Relaxed structures: Si0.65625Ge0.34375/Si on Si0.9375Sn0.0625(001)

Each layer is strained to the substrate's lattice, and an alloy is one quasirandom cell.

A superlattice of the two layers (Ge19Si77), relaxed in r2SCAN:
96
Lattice="7.7782 0 0 0 7.7782 0 0 0 32.6382" pbc="T T T"
Si 0.03 0.005 0.68
Si 3.86 -0.001 0.656
Ge 3.912 3.893 0.667
Ge 7.756 3.887 0.681
Si 1.958 0.02 2.045
Ge 5.822 7.775 2.021
Ge 1.951 3.871 2.098
Si 5.828 3.895 2.077
Si 1.977 1.909 3.446
Ge 5.8 1.959 3.453
Ge 5.826 5.822 3.477
Ge 1.953 5.875 3.478
Ge 0.031 1.913 4.825
Si 0 5.863 4.848
Si 3.859 1.939 4.852
Si 3.889 5.838 4.881
Si 3.885 0.007 6.21
Ge 0.011 3.913 6.22
Si 3.877 3.882 6.211
Si 0.003 7.756 6.22
Si 5.834 0.021 7.538
Si 1.968 3.896 7.596
Si 5.81 3.869 7.569
Si 1.944 7.771 7.564
Si 1.924 1.937 8.905
Si 5.855 1.93 8.904
Si 1.951 5.841 8.933
Ge 5.826 5.849 8.933
Si 0.001 1.92 10.264
Ge 3.889 1.913 10.273
Si 0.029 5.858 10.293
Si 3.859 5.865 10.301
Si 0.033 0.007 11.645
Ge 7.762 3.882 11.648
Ge 3.906 3.913 11.668
Si 3.857 7.758 11.675
Si 1.941 0.022 13.04
Ge 5.838 7.769 13.008
Ge 1.943 3.866 13.087
Si 5.837 3.898 13.053
Si 1.967 1.909 14.442
Ge 5.809 1.961 14.429
Ge 5.841 5.817 14.463
Ge 1.937 5.871 14.465
Ge 0.024 1.937 15.83
Si 3.866 1.936 15.824
Si 3.889 5.839 15.844
Si 0 5.839 15.86
Si 3.891 0.002 17.181
Si 0.009 3.906 17.197
Si 3.879 3.885 17.168
Si 7.775 7.758 17.21
Si 5.827 0.001 18.536
Si 1.95 3.892 18.535
Si 5.827 3.887 18.516
Si 1.95 7.773 18.533
Si 1.946 1.943 19.871
Si 5.832 1.948 19.87
Si 1.951 5.833 19.878
Si 5.827 5.829 19.868
Si 0 1.945 21.211
Si 3.889 1.945 21.214
Si 3.891 5.832 21.22
Si 7.776 5.832 21.209
Si 3.89 0.001 22.557
Si 0 3.889 22.554
Si 3.889 3.887 22.558
Si 7.777 7.777 22.553
Si 1.944 0 23.898
Si 5.834 0 23.899
Si 1.944 3.889 23.896
Si 5.834 3.888 23.897
Si 1.944 1.946 25.24
Si 5.834 1.945 25.239
Si 1.945 5.831 25.239
Si 5.834 5.832 25.239
Si -0.001 1.947 26.58
Si 3.89 1.947 26.582
Si 0 5.831 26.58
Si 3.889 5.831 26.581
Si 0.002 0 27.916
Si 3.888 -0.001 27.918
Si 3.892 3.89 27.93
Si 7.775 3.889 27.927
Si 1.943 0.001 29.259
Si 1.943 3.889 29.266
Si 5.836 3.891 29.28
Si 5.835 7.777 29.253
Si 1.943 1.943 30.606
Si 5.836 1.931 30.607
Si 1.941 5.836 30.602
Si 5.838 5.849 30.613
Si 0.001 1.919 31.948
Si 3.889 1.922 31.941
Si 3.883 5.859 31.937
Si 0.006 5.861 31.956
